Relaxed structures: Pna21 MgGeN2(100) on Pmc21 ScAlN2(010) [wurtzite (10-10)]

1 cell of MgGeN2(100) on 2 of ScAlN2(010), with [001] along [001]; the film is strained by +0.8% and −4.4% in the plane and +1.1% along its normal. The learned potential PET-MAD placed the film on the substrate, for up to three pairs of terminations. DFT then relaxed up to 6 Å on each side of the interface, with the rest of the substrate held and the rest of the film rigid, and the same atoms of each slab alone.

The strained slab of Pna21 MgGeN2(100) alone (14 Ge, 14 Mg and 28 N atoms), relaxed in r2SCAN+rVV10:
56
Lattice="0 4.9339 0 -6.6435 0 0 0 0 32" pbc="T T F"
N -3.266 2.827 7.091
Mg -3.355 4.845 7.159
N -0.133 2.994 7.399
Ge -0.055 4.725 7.623
N -1.604 0.562 8.002
Ge -1.797 2.421 8.005
Mg -4.942 2.434 8.08
N -5.106 0.387 8.234
N -1.782 2.832 9.893
Mg -1.685 4.909 10.017
N -4.872 3.001 10.117
Ge -4.987 4.826 10.074
N -3.457 0.55 10.796
Ge -3.304 2.39 10.851
Mg -0.03 2.444 10.906
N -6.529 0.375 11.001
N -3.203 2.835 12.667
Ge -6.642 4.846 12.815
Mg -3.349 4.909 12.751
N -0.142 3.018 12.891
N -1.553 0.541 13.56
Ge -1.684 2.375 13.64
Mg -4.979 2.446 13.691
N -5.113 0.382 13.78
N -1.793 2.848 15.444
Mg -1.657 4.912 15.533
Ge -5.005 4.842 15.585
N -4.876 3.008 15.665
N -3.463 0.55 16.333
Ge -3.32 2.378 16.409
Mg -0.029 2.443 16.474
N -6.525 0.369 16.556
N -3.203 2.835 18.217
Mg -3.349 4.909 18.301
N -0.142 3.018 18.442
Ge -6.642 4.846 18.365
N -1.553 0.541 19.11
Mg -4.979 2.446 19.241
Ge -1.684 2.375 19.19
N -5.113 0.382 19.33
N -1.8 2.842 21.002
Ge -5.019 4.863 21.143
Mg -1.655 4.909 21.092
N -4.87 3.025 21.194
N -3.457 0.539 21.887
Ge -3.345 2.362 21.919
Mg -6.637 2.45 21.973
N -6.543 0.367 22.105
N -3.22 2.848 23.766
Mg -3.386 4.901 23.918
N -0.082 3.031 23.996
Ge -6.533 4.889 23.988
Ge -1.628 2.253 24.351
N -1.546 0.529 24.611
Mg -4.976 2.376 24.834
N -5.066 0.36 24.902
